Relaxed structures: Ti5MoMn6

The outermost plane of Ti on both faces of a (001) film of Ti5MoMn6 was replaced by Zr, Nb or Hf. The film has 24 atoms in its cell. They relaxed, at the in-plane lattice that an earlier step gave it.

A (001) film of Ti5MoMn6, about 12 Å thick ({110} on the underlying cubic axes), spin-polarized, relaxed in PBEsol:
24
Lattice="5.8762 0 0 0 4.1633 0 0 0 23.4216" pbc="T T F"
Ti 0 0 6.464
Ti 2.938 0 6.53
Mn 1.457 2.082 6.639
Mn 4.419 2.082 6.639
Mn 1.449 0 8.553
Mn 4.427 0 8.553
Mo 0 2.082 8.622
Ti 2.938 2.082 8.628
Mn 1.455 2.082 10.646
Mn 4.421 2.082 10.646
Ti 0 0 10.702
Ti 2.938 0 10.679
Ti 0 2.082 12.743
Ti 2.938 2.082 12.72
Mn 1.483 0 12.776
Mn 4.393 0 12.776
Ti 0 0 14.794
Mo 2.938 0 14.799
Mn 1.489 2.082 14.869
Mn 4.387 2.082 14.869
Mn 1.481 0 16.783
Mn 4.395 0 16.783
Ti 0 2.082 16.891
Ti 2.938 2.082 16.957

A (001) film of Ti5MoMn6, about 12 Å thick ({110} on the underlying cubic axes), spin-polarized, relaxed in r2SCAN (doubtful):
24
Lattice="5.8762 0 0 0 4.1633 0 0 0 23.4216" pbc="T T F"
Ti 0 0 6.061
Ti 2.938 0 6.125
Mn 1.468 2.082 6.421
Mn 4.409 2.082 6.421
Mn 1.44 0 8.412
Mn 4.436 0 8.412
Mo 0 2.082 8.525
Ti 2.938 2.082 8.552
Mn 1.454 2.082 10.587
Mn 4.423 2.082 10.587
Ti 0 0 10.699
Ti 2.938 0 10.675
Ti 0 2.082 12.746
Ti 2.938 2.082 12.723
Mn 1.485 0 12.835
Mn 4.392 0 12.835
Ti 0 0 14.87
Mo 2.938 0 14.897
Mn 1.498 2.082 15.009
Mn 4.378 2.082 15.009
Mn 1.471 0 17
Mn 4.406 0 17
Ti 0 2.082 17.296
Ti 2.938 2.082 17.361

A (001) film of Ti5MoMn6, about 12 Å thick ({110} on the underlying cubic axes), with Zr for the outermost Ti, spin-polarized, relaxed in PBEsol:
24
Lattice="5.8762 0 0 0 4.1633 0 0 0 23.4913" pbc="T T F"
Zr 0 0 6.238
Zr 2.938 0 6.258
Mn 1.464 2.082 6.66
Mn 4.413 2.082 6.66
Mn 1.443 0 8.587
Mn 4.433 0 8.587
Mo 0 2.082 8.655
Ti 2.938 2.082 8.659
Ti 0 0 10.742
Ti 2.938 0 10.713
Mn 1.456 2.082 10.675
Mn 4.421 2.082 10.675
Ti 2.938 2.082 12.749
Mn 1.483 0 12.816
Mn 4.394 0 12.816
Ti 0 2.082 12.779
Ti 0 0 14.833
Mo 2.938 0 14.836
Mn 1.495 2.082 14.904
Mn 4.381 2.082 14.904
Mn 1.475 0 16.831
Mn 4.402 0 16.831
Zr 0 2.082 17.233
Zr 2.938 2.082 17.253

A (001) film of Ti5MoMn6, about 12 Å thick ({110} on the underlying cubic axes), with Zr for the outermost Ti, spin-polarized, relaxed in r2SCAN (doubtful):
24
Lattice="5.8762 0 0 0 4.1633 0 0 0 23.4913" pbc="T T F"
Zr 0 0 5.883
Zr 2.938 0 5.914
Mn 1.471 2.082 6.511
Mn 4.406 2.082 6.511
Mn 1.445 0 8.442
Mn 4.431 0 8.442
Mo 0 2.082 8.569
Ti 2.938 2.082 8.58
Mn 1.454 2.082 10.622
Mn 4.422 2.082 10.622
Ti 0 0 10.738
Ti 2.938 0 10.711
Ti 0 2.082 12.781
Ti 2.938 2.082 12.753
Mn 1.484 0 12.87
Mn 4.392 0 12.87
Ti 0 0 14.911
Mo 2.938 0 14.923
Mn 1.493 2.082 15.049
Mn 4.383 2.082 15.049
Mn 1.467 0 16.981
Mn 4.409 0 16.981
Zr 0 2.082 17.578
Zr 2.938 2.082 17.609

A (001) film of Ti5MoMn6, about 12 Å thick ({110} on the underlying cubic axes), with Nb for the outermost Ti, spin-polarized, relaxed in PBEsol:
24
Lattice="5.8762 0 0 0 4.1633 0 0 0 23.4913" pbc="T T F"
Nb 0 0 6.428
Nb 2.938 0 6.461
Mn 1.457 2.082 6.639
Mn 4.419 2.082 6.639
Mn 1.45 0 8.576
Mn 4.426 0 8.576
Mo 0 2.082 8.679
Ti 2.938 2.082 8.668
Ti 0 0 10.747
Ti 2.938 0 10.716
Mn 1.456 2.082 10.678
Mn 4.42 2.082 10.678
Ti 2.938 2.082 12.745
Mn 1.482 0 12.813
Mn 4.394 0 12.813
Ti 0 2.082 12.775
Ti 0 0 14.824
Mo 2.938 0 14.812
Mn 1.488 2.082 14.916
Mn 4.388 2.082 14.916
Mn 1.481 0 16.852
Mn 4.396 0 16.852
Nb 0 2.082 17.031
Nb 2.938 2.082 17.063

A (001) film of Ti5MoMn6, about 12 Å thick ({110} on the underlying cubic axes), with Nb for the outermost Ti, spin-polarized, relaxed in r2SCAN (doubtful):
24
Lattice="5.8762 0 0 0 4.1633 0 0 0 23.4913" pbc="T T F"
Nb 0 0 6.203
Nb 2.938 0 6.238
Mn 1.464 2.082 6.492
Mn 4.413 2.082 6.492
Mn 1.447 0 8.479
Mn 4.43 0 8.479
Mo 0 2.082 8.618
Ti 2.938 2.082 8.609
Mn 1.455 2.082 10.639
Mn 4.422 2.082 10.639
Ti 0 0 10.734
Ti 2.938 0 10.699
Ti 0 2.082 12.792
Ti 2.938 2.082 12.758
Mn 1.484 0 12.852
Mn 4.393 0 12.852
Ti 0 0 14.882
Mo 2.938 0 14.874
Mn 1.492 2.082 15.013
Mn 4.385 2.082 15.013
Mn 1.474 0 16.999
Mn 4.402 0 16.999
Nb 0 2.082 17.254
Nb 2.938 2.082 17.289

A (001) film of Ti5MoMn6, about 12 Å thick ({110} on the underlying cubic axes), with Hf for the outermost Ti, spin-polarized, relaxed in PBEsol:
24
Lattice="5.8762 0 0 0 4.1633 0 0 0 23.4913" pbc="T T F"
Hf 0 0 6.274
Hf 2.938 0 6.304
Mn 1.461 2.082 6.667
Mn 4.415 2.082 6.667
Mn 1.444 0 8.591
Mn 4.433 0 8.591
Mo 0 2.082 8.652
Ti 2.938 2.082 8.656
Ti 0 0 10.742
Ti 2.938 0 10.713
Mn 1.455 2.082 10.675
Mn 4.421 2.082 10.675
Ti 2.938 2.082 12.749
Mn 1.483 0 12.816
Mn 4.393 0 12.816
Ti 0 2.082 12.778
Ti 0 0 14.835
Mo 2.938 0 14.84
Mn 1.494 2.082 14.9
Mn 4.382 2.082 14.9
Mn 1.477 0 16.824
Mn 4.399 0 16.824
Hf 0 2.082 17.187
Hf 2.938 2.082 17.218

A (001) film of Ti5MoMn6, about 12 Å thick ({110} on the underlying cubic axes), with Hf for the outermost Ti, spin-polarized, relaxed in r2SCAN (doubtful):
24
Lattice="5.8762 0 0 0 4.1633 0 0 0 23.4913" pbc="T T F"
Hf 0 0 5.941
Hf 2.938 0 5.976
Mn 1.471 2.082 6.527
Mn 4.405 2.082 6.527
Mn 1.444 0 8.438
Mn 4.432 0 8.438
Mo 0 2.082 8.571
Ti 2.938 2.082 8.581
Mn 1.454 2.082 10.623
Mn 4.422 2.082 10.623
Ti 0 0 10.738
Ti 2.938 0 10.71
Ti 0 2.082 12.782
Ti 2.938 2.082 12.754
Mn 1.484 0 12.868
Mn 4.392 0 12.868
Ti 0 0 14.91
Mo 2.938 0 14.92
Mn 1.494 2.082 15.053
Mn 4.383 2.082 15.053
Mn 1.467 0 16.964
Mn 4.409 0 16.964
Hf 0 2.082 17.516
Hf 2.938 2.082 17.55
